Relaxed crystal structures

WCr (Pm-3m), relaxed in r2SCAN:
{"group": "Pm-3m", "cell": {"a": 3.011}, "sites": [["W", "1a", 0, 0, 0], ["Cr", "1b", 0.5, 0.5, 0.5]]}
